Relaxed point defects in Cd3Se2S5Mg4 (I-4m2)

Each is one defect in a periodic cell, named by the atoms that it adds and removes. Nearby atoms may have rearranged, and its site needn't be the most stable one. Unless it was free, the lattice is the bulk crystal's, which may come from another functional.

Se in place of one Mg atom (Cd27Mg35S45Se19, charge -2), relaxed in r2SCAN:
126
Lattice="12.3974 0 0 0 12.3974 0 6.1987 6.1987 20.2638" pbc="T T T"
Cd 4.108 4.134 0.013
Cd 8.273 4.143 0.004
Cd 12.395 4.151 -0.002
Cd 4.091 8.245 0.029
Cd 12.392 8.243 0.009
Cd 8.275 8.257 0.007
Se 4.117 2.043 1.608
Se 12.419 2.046 1.575
Se 8.261 2.057 1.607
Se 8.264 6.198 1.647
Se 4.134 10.325 1.639
Se 8.274 10.334 1.626
Se 12.404 10.331 1.61
Se 4.123 6.184 1.661
Se 12.374 6.193 1.659
Cd 10.36 2.084 3.213
Cd 2.057 2.039 3.265
Cd 6.184 2.067 3.251
Cd 2.053 6.182 3.319
Cd 6.205 6.211 3.321
Cd 10.307 6.24 3.346
Cd 2.06 10.307 3.281
Cd 6.211 10.309 3.289
Cd 10.347 10.338 3.277
S 2.037 4.082 4.741
S 6.165 4.106 4.739
S 10.329 4.102 4.723
S 6.214 12.402 4.737
S 10.371 12.434 4.718
S 2.066 8.266 4.761
S 6.211 8.275 4.787
S 10.313 8.322 4.785
S 2.085 12.38 4.756
Mg 4.103 4.141 6.142
Mg 8.234 4.09 6.074
Mg 12.379 4.133 6.097
Mg 12.396 8.252 6.105
Mg 4.158 12.362 6.112
Mg 12.415 12.405 6.094
Mg 8.301 12.47 6.058
Mg 4.145 8.166 6.169
Mg 8.224 8.307 6.251
S 8.558 6.147 7.224
S 4.008 6.141 7.388
S 12.408 6.185 7.424
S 4.171 10.296 7.425
S 12.446 10.342 7.418
S 8.36 10.472 7.404
S 4.122 14.421 7.422
S 8.265 14.468 7.44
S 12.394 14.461 7.438
Mg 14.479 6.153 8.75
Mg 10.361 6.223 8.795
Mg 6.285 10.217 8.752
Mg 14.514 10.295 8.777
Mg 10.387 10.358 8.777
Mg 6.182 14.467 8.833
Mg 10.323 14.492 8.789
Mg 14.474 14.451 8.783
Se 7.036 7.394 8.973
S 10.327 4.143 10.149
S 14.429 4.096 10.147
S 14.398 8.237 10.127
S 10.442 8.307 10.123
S 6.21 12.366 10.094
S 10.363 12.419 10.13
S 14.473 12.367 10.118
S 6.159 4.01 10.182
S 5.955 8.788 10.667
Mg 8.248 8.179 11.257
Mg 4.151 4.076 11.43
Mg 8.183 4.121 11.408
Mg 4.159 12.339 11.449
Mg 8.261 12.367 11.443
Mg 12.381 4.122 11.476
Mg 12.405 8.269 11.512
Mg 12.417 12.388 11.467
Mg 3.889 8.226 11.637
S 8.257 6.193 12.784
S 8.336 10.3 12.783
S 4.094 14.402 12.83
S 8.285 14.433 12.81
S 12.395 14.447 12.831
S 4.052 6.119 12.875
S 12.38 6.185 12.851
S 12.404 10.343 12.855
S 4.02 10.361 12.934
Mg 6.222 10.27 14.03
Mg 6.186 6.182 14.082
Mg 10.286 6.192 14.131
Mg 6.196 14.43 14.088
Mg 10.321 14.441 14.143
Mg 14.417 6.145 14.21
Mg 10.324 10.33 14.152
Mg 14.454 14.429 14.163
Mg 14.403 10.36 14.256
S 6.206 12.347 15.433
S 6.188 16.501 15.448
S 6.189 8.241 15.452
S 14.43 8.241 15.518
S 10.321 8.253 15.493
S 10.334 12.391 15.511
S 10.315 16.516 15.481
S 14.432 16.478 15.531
S 14.427 12.416 15.575
Cd 12.363 8.249 17.004
Cd 8.238 8.258 16.957
Cd 16.535 8.258 16.954
Cd 8.238 12.381 16.953
Cd 12.358 12.399 17.045
Cd 16.568 12.374 16.953
Cd 8.237 16.497 16.953
Cd 12.356 16.498 16.998
Cd 16.54 16.496 16.961
Se 8.263 6.176 18.586
Se 12.385 6.176 18.627
Se 16.521 6.18 18.589
Se 8.256 10.322 18.61
Se 16.53 10.316 18.612
Se 8.25 14.441 18.614
Se 16.535 14.436 18.615
Se 12.385 10.312 18.65
Se 12.372 14.464 18.673
Cd 6.194 18.573 20.219
Cd 14.466 18.585 20.247
Cd 10.31 18.569 20.252

Se in place of one Mg atom (Cd27Mg35S45Se19, charge -1, atomic moments summing to 0.6 μB), relaxed in r2SCAN:
126
Lattice="12.3974 0 0 0 12.3974 0 6.1987 6.1987 20.2638" pbc="T T T"
Cd 4.119 4.128 0.003
Cd 8.262 4.127 0.006
Cd 4.109 8.244 0.015
Cd 12.392 8.246 0.002
Cd 8.266 8.25 0.013
Se 4.112 2.045 1.616
Se 8.248 2.047 1.625
Se 12.401 2.04 1.592
Se 4.114 6.182 1.649
Se 8.252 6.186 1.648
Se 12.39 6.188 1.64
Se 4.122 10.322 1.631
Se 8.252 10.325 1.634
Se 12.399 10.334 1.604
Cd 10.343 2.025 3.228
Cd 10.342 10.335 3.245
Cd 6.171 2.034 3.262
Cd 2.047 2.054 3.263
Cd 2.052 6.186 3.31
Cd 6.183 6.173 3.297
Cd 10.322 6.189 3.29
Cd 2.05 10.32 3.268
Cd 6.183 10.294 3.28
S 10.337 4.077 4.718
S 10.346 8.287 4.733
S 2.031 4.096 4.75
S 6.157 4.087 4.754
S 6.183 8.243 4.775
S 2.05 8.276 4.753
S 2.055 12.387 4.756
S 6.193 12.369 4.764
S 10.325 12.383 4.761
Mg 8.245 4.004 6.022
Mg 12.376 4.135 6.107
Mg 4.088 4.162 6.143
Mg 4.107 8.183 6.148
Mg 8.266 8.265 6.07
Mg 12.395 8.25 6.106
Mg 4.12 12.38 6.102
Mg 8.259 12.357 6.103
Mg 12.393 12.397 6.099
S 8.625 6.114 7.17
S 4.01 6.171 7.398
S 12.398 6.194 7.44
S 4.122 10.315 7.43
S 12.398 10.333 7.433
S 4.112 14.438 7.427
S 8.257 14.413 7.438
S 12.383 14.458 7.443
S 8.261 10.302 7.459
Mg 10.374 6.212 8.841
Mg 14.472 6.18 8.753
Mg 10.344 10.338 8.791
Mg 14.465 10.317 8.787
Mg 6.171 10.383 8.787
Mg 6.174 14.492 8.792
Mg 10.319 14.479 8.79
Mg 14.459 14.469 8.785
Se 7.127 6.811 8.993
S 14.435 4.12 10.142
S 14.428 8.26 10.136
S 6.19 12.429 10.14
S 10.332 12.405 10.126
S 14.454 12.391 10.122
S 6.192 4.073 10.151
S 10.328 4.131 10.15
S 10.39 8.3 10.151
S 6.133 8.599 10.435
Mg 4.147 4.142 11.42
Mg 8.218 4.158 11.438
Mg 12.39 4.131 11.48
Mg 8.304 8.226 11.453
Mg 4.014 8.263 11.548
Mg 12.413 8.279 11.508
Mg 4.122 12.404 11.469
Mg 8.261 12.399 11.473
Mg 12.396 12.398 11.468
S 4.102 6.181 12.841
S 8.272 6.194 12.85
S 12.39 6.198 12.837
S 8.308 10.341 12.829
S 12.403 10.351 12.843
S 4.111 14.47 12.812
S 8.273 14.468 12.814
S 12.392 14.457 12.822
S 4.088 10.363 12.86
Mg 6.189 6.198 14.14
Mg 6.211 10.32 14.109
Mg 6.193 14.465 14.116
Mg 10.322 14.463 14.148
Mg 10.326 6.196 14.172
Mg 14.448 6.181 14.178
Mg 10.337 10.347 14.173
Mg 14.446 10.358 14.2
Mg 14.459 14.463 14.151
S 6.191 8.268 15.478
S 10.336 8.27 15.498
S 14.45 8.264 15.496
S 6.196 12.393 15.462
S 10.333 12.411 15.507
S 14.451 12.42 15.523
S 6.186 16.52 15.478
S 10.329 16.52 15.497
S 14.446 16.515 15.507
Cd 8.256 8.268 16.971
Cd 12.391 8.265 17
Cd 16.528 8.269 16.976
Cd 8.247 12.394 16.972
Cd 12.385 12.408 17.011
Cd 16.545 12.395 16.976
Cd 8.25 16.509 16.969
Cd 12.382 16.51 17
Cd 16.526 16.511 16.979
Se 8.265 6.189 18.594
Se 12.387 6.189 18.621
Se 16.512 6.192 18.603
Se 8.257 10.33 18.616
Se 12.39 10.331 18.636
Se 16.522 10.33 18.622
Se 8.254 14.453 18.621
Se 16.524 14.452 18.628
Se 12.386 14.462 18.656
Cd 6.194 18.58 20.217
Cd 18.59 10.333 20.26
Cd 10.317 18.576 20.252
Cd 14.454 18.58 20.255

Mg in place of one S atom (Cd27Mg37S44Se18, charge +2), relaxed in r2SCAN:
126
Lattice="12.3974 0 0 0 12.3974 0 6.1987 6.1987 20.2638" pbc="T T T"
Cd 8.346 0.013 0.013
Cd 8.326 4.139 0.001
Cd 4.144 8.249 0
Cd 0.257 4.317 0.214
Cd 0.301 12.172 0.243
Se 4.136 2.054 1.61
Se 8.298 2.077 1.613
Se 12.414 2.052 1.554
Se 4.106 6.148 1.571
Se 8.281 6.206 1.593
Se 8.29 10.336 1.595
Se 4.116 10.352 1.574
Se 12.392 6.324 1.723
Se 12.399 10.163 1.736
Cd 6.181 6.186 3.221
Cd 6.191 10.339 3.225
Cd 2.076 2.061 3.263
Cd 6.208 2.066 3.257
Cd 10.355 2.065 3.264
Cd 2.123 6.21 3.31
Cd 10.274 6.197 3.317
Cd 2.135 10.307 3.316
Cd 10.279 10.329 3.325
S 2.075 4.119 4.745
S 6.21 4.135 4.727
S 6.206 8.262 4.705
S 2.077 12.4 4.747
S 6.212 12.393 4.727
S 10.344 4.116 4.754
S 2.098 8.257 4.797
S 10.323 8.261 4.787
S 10.346 12.412 4.756
Mg 4.15 4.127 6.081
Mg 8.264 4.126 6.087
Mg 12.412 4.13 6.095
Mg 4.175 8.263 6.103
Mg 8.244 8.264 6.096
Mg 12.407 8.262 6.105
Mg 4.152 12.402 6.081
Mg 8.265 12.404 6.087
Mg 12.415 12.399 6.098
S 4.152 6.188 7.422
S 8.263 6.191 7.422
S 12.41 6.192 7.429
S 4.151 10.34 7.422
S 8.264 10.338 7.422
S 12.409 10.335 7.426
S 4.15 14.463 7.42
S 8.258 14.464 7.429
S 12.414 14.465 7.43
Mg 6.207 6.187 8.77
Mg 10.336 6.193 8.756
Mg 14.481 6.195 8.761
Mg 6.206 10.345 8.77
Mg 10.337 10.337 8.756
Mg 14.479 10.339 8.76
Mg 6.199 14.468 8.781
Mg 10.334 14.466 8.752
Mg 14.487 14.47 8.765
S 6.201 4.136 10.14
S 10.334 4.129 10.106
S 14.487 4.135 10.121
S 6.201 8.267 10.107
S 10.339 8.265 10.096
S 14.481 8.267 10.101
S 6.2 12.4 10.137
S 10.333 12.404 10.104
S 14.482 12.404 10.114
Mg 8.28 4.117 11.442
Mg 12.405 4.106 11.428
Mg 4.138 8.269 11.426
Mg 8.276 8.267 11.406
Mg 12.408 8.267 11.42
Mg 8.28 12.423 11.436
Mg 12.405 12.431 11.425
Mg 4.138 4.138 11.469
Mg 4.131 12.413 11.459
S 12.406 10.353 12.747
S 4.141 6.238 12.845
S 8.273 6.215 12.794
S 12.409 6.184 12.751
S 4.128 10.311 12.831
S 8.269 10.323 12.794
S 4.141 14.47 12.831
S 8.279 14.466 12.819
S 12.404 14.466 12.827
Mg 6.203 10.5 14.034
Mg 6.217 6.079 14.068
Mg 10.372 6.177 14.094
Mg 14.431 6.159 14.112
Mg 10.372 10.36 14.092
Mg 14.425 10.381 14.112
Mg 6.216 14.474 14.139
Mg 10.337 14.467 14.167
Mg 14.47 14.468 14.159
S 10.216 8.27 15.372
S 14.191 8.27 15.393
S 6.211 12.41 15.505
S 10.318 12.379 15.491
S 14.467 12.39 15.504
S 6.225 16.533 15.505
S 14.48 16.544 15.504
S 10.33 16.552 15.493
Cd 7.68 8.277 15.771
Cd 12.102 8.269 17.013
Cd 8.271 12.324 17.011
Cd 12.38 12.406 16.976
Cd 16.531 12.384 16.968
Cd 12.394 16.524 16.976
Cd 16.548 16.543 16.965
Cd 8.284 16.576 17.014
Cd 15.651 8.261 17.295
Mg 6.332 8.227 18.343
Se 8.217 6.368 18.541
Se 8.195 10.125 18.523
Se 12.464 6.209 18.613
Se 16.746 6.292 18.615
Se 16.72 10.241 18.612
Se 12.437 10.328 18.616
Se 8.299 14.449 18.58
Se 12.397 14.465 18.609
Se 16.535 14.465 18.589
Cd 10.343 6.227 20.209
Cd 10.309 10.271 20.204
Cd 6.229 14.447 20.178
Cd 14.464 14.47 20.234

Mg in place of one S atom (Cd27Mg37S44Se18, charge +4), relaxed in r2SCAN:
126
Lattice="12.3974 0 0 0 12.3974 0 6.1987 6.1987 20.2638" pbc="T T T"
Cd 4.164 4.147 0.01
Cd 8.246 4.153 0.013
Cd 4.159 12.379 0.008
Cd 8.243 12.381 0.009
Cd 12.407 4.45 0.425
Cd 12.394 12.086 0.42
Se 12.396 2.071 1.53
Se 4.129 2.064 1.574
Se 8.263 2.067 1.574
Se 4.124 6.201 1.593
Se 8.275 6.206 1.594
Se 4.12 10.326 1.591
Se 8.271 10.327 1.59
Se 12.398 6.474 1.829
Se 12.393 10.061 1.823
Cd 2.126 2.064 3.276
Cd 6.196 2.066 3.261
Cd 10.265 2.066 3.275
Cd 6.199 6.198 3.258
Cd 6.196 10.331 3.256
Cd 2.174 6.223 3.362
Cd 10.225 6.225 3.362
Cd 2.168 10.304 3.358
Cd 10.221 10.305 3.359
S 2.074 4.113 4.728
S 6.198 4.129 4.716
S 10.323 4.115 4.727
S 6.199 8.265 4.723
S 2.074 12.412 4.728
S 6.198 12.398 4.715
S 10.32 12.413 4.727
S 2.108 8.264 4.824
S 10.287 8.266 4.824
Mg 4.148 4.121 6.084
Mg 8.249 4.122 6.085
Mg 12.397 4.134 6.061
Mg 4.18 8.264 6.134
Mg 8.217 8.264 6.136
Mg 12.397 8.264 6.098
Mg 4.148 12.405 6.084
Mg 8.247 12.406 6.085
Mg 12.395 12.393 6.059
S 4.147 6.176 7.422
S 8.25 6.176 7.423
S 12.397 6.187 7.384
S 12.396 10.342 7.384
S 4.145 10.351 7.423
S 8.25 10.352 7.424
S 4.149 14.462 7.42
S 8.247 14.463 7.421
S 12.396 14.461 7.353
Mg 10.339 6.192 8.721
Mg 14.455 6.192 8.72
Mg 10.339 10.334 8.722
Mg 14.453 10.335 8.722
Mg 10.349 14.462 8.697
Mg 14.445 14.462 8.695
Mg 6.198 6.171 8.764
Mg 6.197 10.357 8.764
Mg 6.198 14.462 8.778
S 10.364 4.117 10.053
S 14.431 4.116 10.052
S 6.199 8.263 10.081
S 10.344 8.263 10.06
S 14.451 8.262 10.058
S 10.364 12.411 10.054
S 14.431 12.412 10.053
S 6.199 4.127 10.159
S 6.198 12.4 10.16
Mg 4.119 8.262 11.34
Mg 8.279 8.262 11.341
Mg 4.063 4.085 11.36
Mg 8.335 4.085 11.36
Mg 12.398 4.104 11.407
Mg 12.398 8.263 11.387
Mg 4.063 12.444 11.361
Mg 8.334 12.444 11.361
Mg 12.398 12.424 11.407
S 4.09 6.195 12.725
S 8.306 6.195 12.726
S 12.398 6.189 12.75
S 4.09 10.331 12.723
S 8.307 10.331 12.723
S 12.397 10.339 12.748
S 4.123 14.464 12.8
S 8.274 14.464 12.801
S 12.398 14.463 12.813
Mg 6.198 5.685 13.665
Mg 6.198 10.84 13.662
Mg 10.355 6.122 14.06
Mg 14.44 6.123 14.063
Mg 10.356 10.406 14.059
Mg 14.439 10.406 14.06
Mg 6.198 14.461 14.104
Mg 10.338 14.464 14.132
Mg 14.458 14.464 14.133
S 10.369 8.265 15.34
S 14.425 8.266 15.341
S 6.199 12.401 15.473
S 10.328 12.385 15.485
S 14.469 12.385 15.486
S 6.198 16.521 15.475
S 10.326 16.542 15.487
S 14.467 16.541 15.488
Cd 12.395 8.267 16.886
Cd 8.276 12.411 16.933
Cd 16.52 12.414 16.934
Cd 8.274 16.514 16.935
Cd 16.518 16.516 16.936
Cd 12.399 12.419 16.965
Cd 12.396 16.512 16.965
Cd 9.056 8.264 17.345
Cd 15.728 8.274 17.355
Se 12.398 6.228 18.566
Se 12.404 10.305 18.566
Se 8.289 14.462 18.58
Se 12.396 14.464 18.596
Se 16.506 14.465 18.581
Se 8.085 6.246 18.662
Se 16.711 6.249 18.659
Se 8.089 10.282 18.663
Se 16.715 10.289 18.665
Mg 6.2 8.269 18.989
Cd 6.199 14.465 20.141
Cd 14.437 14.464 20.248
Cd 10.356 14.461 20.252

Mg in place of one S atom (Cd27Mg37S44Se18, charge +3, atomic moments summing to 0.4 μB), loosely relaxed in r2SCAN:
126
Lattice="12.3974 0 0 0 12.3974 0 6.1987 6.1987 20.2638" pbc="T T T"
Cd 12.405 4.503 0.239
Cd 12.405 12.026 0.243
Se 12.399 2.066 1.432
Se 4.142 2.065 1.577
Se 8.262 2.07 1.579
Se 4.114 6.17 1.568
Se 8.282 6.173 1.57
Se 4.12 10.355 1.57
Se 8.289 10.358 1.571
Se 12.396 6.409 1.849
Se 12.402 10.117 1.849
Cd 2.089 2.07 3.215
Cd 10.314 2.07 3.219
Cd 6.197 6.189 3.209
Cd 6.205 10.34 3.211
Cd 6.202 2.068 3.252
Cd 2.187 6.211 3.361
Cd 10.21 6.21 3.363
Cd 2.192 10.324 3.361
Cd 10.218 10.325 3.364
S 2.064 4.097 4.734
S 6.199 4.136 4.711
S 10.334 4.097 4.738
S 6.2 8.263 4.687
S 2.067 12.438 4.733
S 6.201 12.395 4.708
S 10.336 12.439 4.737
S 2.102 8.267 4.818
S 10.295 8.267 4.819
Mg 4.145 4.115 6.072
Mg 8.251 4.116 6.074
Mg 12.399 4.124 6.087
Mg 4.185 8.265 6.114
Mg 8.213 8.266 6.116
Mg 12.398 8.266 6.114
Mg 4.148 12.415 6.071
Mg 8.252 12.415 6.073
Mg 12.401 12.408 6.085
S 4.143 6.178 7.409
S 8.251 6.179 7.411
S 12.397 6.187 7.415
S 12.398 10.346 7.415
S 4.144 10.353 7.408
S 8.252 10.353 7.411
S 4.147 14.463 7.42
S 8.249 14.464 7.422
S 12.399 14.463 7.42
Mg 10.324 6.19 8.74
Mg 14.469 6.189 8.742
Mg 10.325 10.34 8.741
Mg 14.47 10.34 8.742
Mg 10.325 14.462 8.741
Mg 14.47 14.462 8.744
Mg 6.196 6.175 8.755
Mg 6.197 10.355 8.755
Mg 6.197 14.463 8.775
S 6.198 4.131 10.136
S 10.333 4.127 10.095
S 14.461 4.126 10.099
S 6.197 8.265 10.078
S 10.327 8.265 10.082
S 14.465 8.264 10.084
S 6.198 12.398 10.137
S 10.334 12.402 10.097
S 14.462 12.402 10.1
Mg 4.111 4.103 11.416
Mg 8.286 4.101 11.413
Mg 12.396 4.1 11.419
Mg 4.135 8.264 11.381
Mg 8.26 8.264 11.381
Mg 12.395 8.264 11.401
Mg 4.112 12.423 11.417
Mg 8.286 12.425 11.415
Mg 12.397 12.427 11.421
S 4.126 6.213 12.787
S 8.27 6.211 12.783
S 12.395 6.183 12.75
S 4.126 10.313 12.789
S 8.271 10.315 12.785
S 12.394 10.343 12.752
S 4.137 14.462 12.814
S 8.259 14.462 12.815
S 12.397 14.463 12.826
Mg 6.199 5.852 13.901
Mg 6.2 10.673 13.903
Mg 10.356 6.151 14.08
Mg 14.433 6.151 14.079
Mg 10.356 10.376 14.084
Mg 14.433 10.378 14.08
Mg 6.198 14.462 14.13
Mg 10.325 14.463 14.144
Mg 14.469 14.465 14.142
S 10.354 8.262 15.384
S 14.425 8.264 15.383
S 6.199 12.42 15.521
S 10.31 12.386 15.487
S 14.48 12.387 15.485
S 6.2 16.504 15.522
S 10.313 16.54 15.487
S 14.482 16.541 15.487
Cd 8.371 8.257 16.796
Cd 16.371 8.259 16.83
Cd 12.396 12.433 16.943
Cd 12.398 16.495 16.945
Cd 12.385 8.264 16.968
Cd 8.278 12.407 16.994
Cd 16.514 12.41 16.987
Cd 8.281 16.517 16.991
Cd 16.516 16.515 16.989
Se 12.398 6.188 18.567
Se 8.132 6.285 18.617
Se 16.665 6.283 18.618
Se 8.131 10.239 18.614
Se 16.665 10.244 18.613
Se 12.397 10.341 18.564
Se 8.272 14.463 18.627
Se 12.399 14.463 18.603
Se 16.523 14.462 18.625
Mg 6.198 8.264 18.951
Cd 10.344 6.22 20.215
Cd 14.45 6.226 20.218
Cd 10.343 10.303 20.211
Cd 14.451 10.308 20.212
Cd 6.198 14.462 20.235
Cd 10.357 14.461 20.26
Cd 14.439 14.464 20.261

Mg in place of one Se atom (Cd27Mg37S45Se17, charge +2), relaxed in r2SCAN:
126
Lattice="12.3974 0 0 0 12.3974 0 6.1987 6.1987 20.2638" pbc="T T T"
Cd 4.166 8.266 0.004
Cd 0.056 8.265 0.063
Cd 0.253 0.556 0.273
Cd 0.25 3.58 0.276
Se 8.28 2.067 1.51
Se 12.442 5.995 1.524
Se 12.441 10.536 1.521
Se 4.089 2.066 1.578
Se 4.157 6.206 1.652
Se 8.286 6.245 1.697
Se 4.158 10.327 1.651
Se 8.284 10.285 1.697
Cd 2.044 6.228 3.228
Cd 10.446 6.215 3.221
Cd 2.043 10.299 3.225
Cd 10.445 10.312 3.217
Cd 6.092 2.067 3.301
Cd 6.195 6.223 3.307
Cd 6.194 10.309 3.309
Cd 2.375 2.063 3.516
Cd 9.996 2.064 3.518
S 2.064 8.265 4.74
S 10.379 8.265 4.72
S 6.22 4.122 4.757
S 2.068 4.169 4.774
S 10.351 4.164 4.764
S 6.213 8.266 4.8
S 2.069 12.356 4.775
S 6.22 12.41 4.758
S 10.351 12.362 4.764
Mg 4.155 4.16 6.139
Mg 8.271 4.157 6.142
Mg 4.128 8.265 6.106
Mg 8.309 8.265 6.091
Mg 12.414 8.265 6.109
Mg 4.156 12.369 6.141
Mg 8.271 12.371 6.143
Mg 12.411 4.127 6.15
Mg 12.411 12.401 6.15
S 8.286 6.216 7.444
S 12.406 6.202 7.443
S 8.286 10.314 7.446
S 12.405 10.327 7.444
S 4.137 14.464 7.419
S 8.286 14.463 7.423
S 4.138 6.212 7.451
S 4.139 10.317 7.452
S 12.405 14.463 7.454
Mg 6.212 6.211 8.798
Mg 10.346 6.203 8.811
Mg 14.469 6.202 8.809
Mg 6.213 10.318 8.8
Mg 10.346 10.325 8.813
Mg 14.469 10.327 8.81
Mg 6.21 14.464 8.782
Mg 10.335 14.463 8.812
Mg 14.48 14.463 8.805
S 6.204 4.131 10.114
S 10.335 4.132 10.137
S 14.471 4.131 10.135
S 6.207 8.264 10.141
S 10.341 8.263 10.148
S 14.466 8.264 10.145
S 6.204 12.399 10.114
S 10.336 12.397 10.137
S 14.471 12.399 10.135
Mg 4.145 4.131 11.472
Mg 8.261 4.132 11.471
Mg 12.403 4.126 11.479
Mg 4.14 8.265 11.479
Mg 8.27 8.264 11.484
Mg 12.403 8.265 11.493
Mg 4.145 12.399 11.472
Mg 8.261 12.397 11.471
Mg 12.403 12.405 11.479
S 4.143 6.195 12.824
S 8.259 6.193 12.821
S 12.4 6.189 12.828
S 4.142 10.334 12.823
S 8.258 10.335 12.821
S 12.4 10.341 12.828
S 4.136 14.464 12.827
S 8.253 14.463 12.817
S 12.393 14.464 12.839
Mg 10.325 6.185 14.145
Mg 14.472 6.186 14.14
Mg 10.325 10.343 14.144
Mg 14.472 10.348 14.141
Mg 6.202 6.202 14.16
Mg 6.202 10.329 14.159
Mg 6.2 14.464 14.159
Mg 10.312 14.464 14.156
Mg 14.465 14.465 14.156
S 6.221 8.266 15.512
S 10.331 8.264 15.466
S 14.467 8.267 15.47
S 6.188 12.394 15.517
S 10.291 12.398 15.503
S 14.469 12.397 15.519
S 6.19 16.535 15.517
S 10.293 16.528 15.505
S 14.471 16.534 15.519
Cd 12.397 8.267 16.923
Cd 16.524 8.27 16.913
Cd 8.312 8.264 16.991
Cd 8.241 12.408 17.018
Cd 12.364 12.422 16.951
Cd 16.53 12.466 16.975
Cd 8.242 16.515 17.018
Cd 12.367 16.505 16.951
Cd 16.531 16.467 16.974
Se 8.219 6.212 18.65
Se 12.346 6.203 18.577
Se 12.34 10.328 18.579
Se 12.415 14.463 18.624
Se 16.592 6.223 18.722
Se 8.216 10.316 18.651
Se 16.59 10.312 18.725
Se 8.283 14.462 18.662
Se 16.565 14.467 18.684
Mg 16.467 8.267 20.21
Cd 10.295 10.408 20.23
Cd 14.338 10.596 20.177
Cd 14.343 18.332 20.178
Cd 10.3 18.523 20.226
Cd 14.457 14.463 20.261

Mg in place of one Se atom (Cd27Mg37S45Se17, charge +4), loosely relaxed in r2SCAN:
126
Lattice="12.3974 0 0 0 12.3974 0 6.1987 6.1987 20.2638" pbc="T T T"
Cd 4.138 4.19 0.039
Cd 8.023 4.4 0.046
Cd 8.024 12.137 0.047
Cd 4.136 12.343 0.04
Cd 12.435 8.263 0.145
Se 4.113 2.067 1.63
Se 8.424 2.069 1.56
Se 4.152 6.226 1.645
Se 4.15 10.305 1.644
Se 12.398 6.124 1.719
Se 8.248 6.302 1.713
Se 8.244 10.234 1.713
Se 12.396 10.404 1.717
Cd 2.146 6.227 3.317
Cd 10.294 6.237 3.339
Cd 2.143 10.297 3.316
Cd 10.292 10.291 3.337
Cd 6.1 2.065 3.369
Cd 6.16 6.238 3.353
Cd 6.156 10.29 3.355
Cd 2.501 2.063 3.661
Cd 9.908 2.065 3.766
S 6.231 4.133 4.772
S 2.087 4.181 4.822
S 10.337 4.2 4.847
S 2.07 8.263 4.793
S 6.196 8.264 4.838
S 10.344 8.265 4.816
S 2.087 12.343 4.823
S 10.337 12.327 4.847
S 6.231 12.395 4.773
Mg 12.426 4.141 6.207
Mg 4.178 4.173 6.196
Mg 8.245 4.18 6.222
Mg 4.128 8.263 6.174
Mg 8.268 8.264 6.175
Mg 12.416 8.264 6.165
Mg 8.246 12.348 6.222
Mg 4.178 12.353 6.196
Mg 12.426 12.386 6.206
S 4.151 14.462 7.425
S 8.278 14.463 7.435
S 4.15 6.214 7.491
S 8.267 6.223 7.503
S 12.413 6.207 7.475
S 4.148 10.312 7.492
S 8.267 10.305 7.504
S 12.412 10.32 7.476
S 12.413 14.462 7.457
Mg 10.348 6.209 8.833
Mg 14.476 6.204 8.836
Mg 10.348 10.318 8.834
Mg 14.476 10.323 8.837
Mg 6.209 14.463 8.81
Mg 10.341 14.463 8.813
Mg 14.49 14.463 8.81
Mg 6.204 6.215 8.858
Mg 6.203 10.313 8.858
S 6.207 4.124 10.139
S 10.344 4.129 10.125
S 14.485 4.126 10.133
S 6.207 12.405 10.139
S 10.344 12.399 10.125
S 14.485 12.403 10.133
S 6.207 8.264 10.188
S 10.348 8.263 10.159
S 14.478 8.263 10.161
Mg 12.411 4.13 11.448
Mg 12.411 12.399 11.448
Mg 4.144 4.121 11.473
Mg 8.283 4.129 11.455
Mg 4.137 8.265 11.495
Mg 8.286 8.264 11.485
Mg 12.411 8.265 11.479
Mg 4.144 12.409 11.473
Mg 8.282 12.401 11.455
S 4.141 6.186 12.831
S 8.287 6.187 12.815
S 12.411 6.187 12.807
S 4.141 10.344 12.83
S 8.287 10.343 12.814
S 12.41 10.343 12.807
S 4.147 14.464 12.849
S 8.285 14.464 12.806
S 12.411 14.463 12.789
Mg 6.221 6.169 14.092
Mg 10.352 6.187 14.113
Mg 14.464 6.181 14.106
Mg 10.352 10.343 14.113
Mg 6.221 10.364 14.091
Mg 14.464 10.351 14.105
Mg 6.237 14.465 14.115
Mg 10.356 14.464 14.097
Mg 14.45 14.465 14.107
S 6.238 8.267 15.424
S 10.36 8.265 15.456
S 14.435 8.266 15.455
S 6.238 12.398 15.506
S 10.364 12.41 15.46
S 14.453 12.401 15.494
S 6.238 16.532 15.506
S 10.362 16.518 15.461
S 14.451 16.529 15.494
Cd 16.55 8.271 16.726
Cd 16.534 12.582 16.828
Cd 16.534 16.354 16.826
Cd 8.287 8.266 16.859
Cd 12.392 8.264 16.934
Cd 8.34 12.454 16.93
Cd 8.339 16.476 16.932
Cd 12.385 12.415 16.959
Cd 12.384 16.512 16.961
Se 8.363 6.221 18.549
Se 8.367 10.311 18.547
Se 12.342 6.212 18.601
Se 16.45 6.218 18.639
Se 12.343 10.317 18.599
Se 16.451 10.318 18.64
Se 12.389 14.463 18.615
Se 8.218 14.464 18.664
Se 16.592 14.468 18.68
Cd 6.302 10.988 19.825
Cd 6.299 17.938 19.825
Mg 16.313 8.268 20.001
Cd 10.328 14.464 20.235
Cd 14.441 14.467 20.206
